Relaxed crystal structures

BaMnV2O8 (C2/m), relaxed in r2SCAN+U:
{"group": "C2/m", "cell": {"a": 8.49, "b": 5.486, "c": 7.532, "beta": 94.38}, "sites": [["Ba", "2a", 0, 0, 0], ["Mn", "2c", 0, 0, 0.5], ["V", "4i", 0.3724, 0, 0.6981], ["O", "4i", 0.2191, 0, 0.5411], ["O", "4i", 0.3159, 0, 0.9039], ["O", "8j", 0.0125, 0.2382, 0.3203]]}

BaMnV2O8 (C2/c), relaxed in r2SCAN+U:
{"group": "I2/a", "cell": {"a": 15.052, "b": 5.478, "c": 8.551, "beta": 93.27}, "sites": [["Ba", "4e", 0.25, 0.0536, 0], ["Mn", "4a", 0, 0, 0], ["V", "8f", 0.0975, -0.0131, 0.3696], ["O", "8f", 0.0217, -0.019, 0.2162], ["O", "8f", 0.2002, 0.0248, 0.3133], ["O", "8f", 0.9024, 0.2099, 0.0275], ["O", "8f", 0.9205, 0.7323, 0.0055]]}

V2P3O10 (P21/m), relaxed in r2SCAN+U:
{"group": "P2_1/m", "cell": {"a": 4.748, "b": 8.324, "c": 8.94, "beta": 98.42}, "sites": [["V", "4f", 0.0392, 0.0777, 0.3355], ["P", "2e", 0.3293, 0.25, 0.8135], ["P", "2e", 0.4629, 0.25, 0.1482], ["P", "2e", 0.6061, 0.25, 0.5445], ["O", "2e", 0.2994, 0.25, 0.461], ["O", "2e", 0.5103, 0.25, 0.9746], ["O", "2e", 0.5916, 0.25, 0.7186], ["O", "2e", 0.7781, 0.25, 0.2277], ["O", "4f", 0.1664, 0.0981, 0.7841], ["O", "4f", 0.2331, 0.5976, 0.4877], ["O", "4f", 0.3142, 0.0972, 0.1809]]}

V2P3O10 (P21/m), relaxed in r2SCANh:
{"group": "P2_1/m", "cell": {"a": 4.74, "b": 8.28, "c": 8.915, "beta": 98.42}, "sites": [["V", "4f", 0.0387, 0.0787, 0.3361], ["P", "2e", 0.3288, 0.25, 0.8133], ["P", "2e", 0.4622, 0.25, 0.1486], ["P", "2e", 0.6062, 0.25, 0.5451], ["O", "2e", 0.2996, 0.25, 0.4619], ["O", "2e", 0.5067, 0.25, 0.9749], ["O", "2e", 0.5912, 0.25, 0.719], ["O", "2e", 0.7774, 0.25, 0.2275], ["O", "4f", 0.1662, 0.0978, 0.7832], ["O", "4f", 0.2329, 0.5974, 0.4875], ["O", "4f", 0.3137, 0.0971, 0.1822]]}

SrV2O6 (Pnma), relaxed in r2SCAN+U:
{"group": "Pnma", "cell": {"a": 9.688, "b": 3.649, "c": 12.716}, "sites": [["Sr", "4c", 0.1336, 0.25, 0.1173], ["V", "4c", 0.0027, 0.25, 0.6329], ["V", "4c", 0.2425, 0.25, 0.4063], ["O", "4c", 0.0335, 0.25, 0.4033], ["O", "4c", 0.1712, 0.25, 0.6077], ["O", "4c", 0.2816, 0.25, 0.2837], ["O", "4c", 0.3083, 0.25, 0.9302], ["O", "4c", 0.3925, 0.25, 0.4748], ["O", "4c", 0.4747, 0.25, 0.7395]]}

SrV2O6 (C2/c), relaxed in r2SCAN+U:
{"group": "C2/c", "cell": {"a": 10.827, "b": 10.499, "c": 5.922, "beta": 109.08}, "sites": [["Sr", "4e", 0, 0.8775, 0.25], ["V", "8f", 0.2997, 0.0736, 0.2693], ["O", "8f", 0.1371, 0.0594, 0.1648], ["O", "8f", 0.3411, 0.2241, 0.2992], ["O", "8f", 0.3601, 0.0065, 0.0495]]}
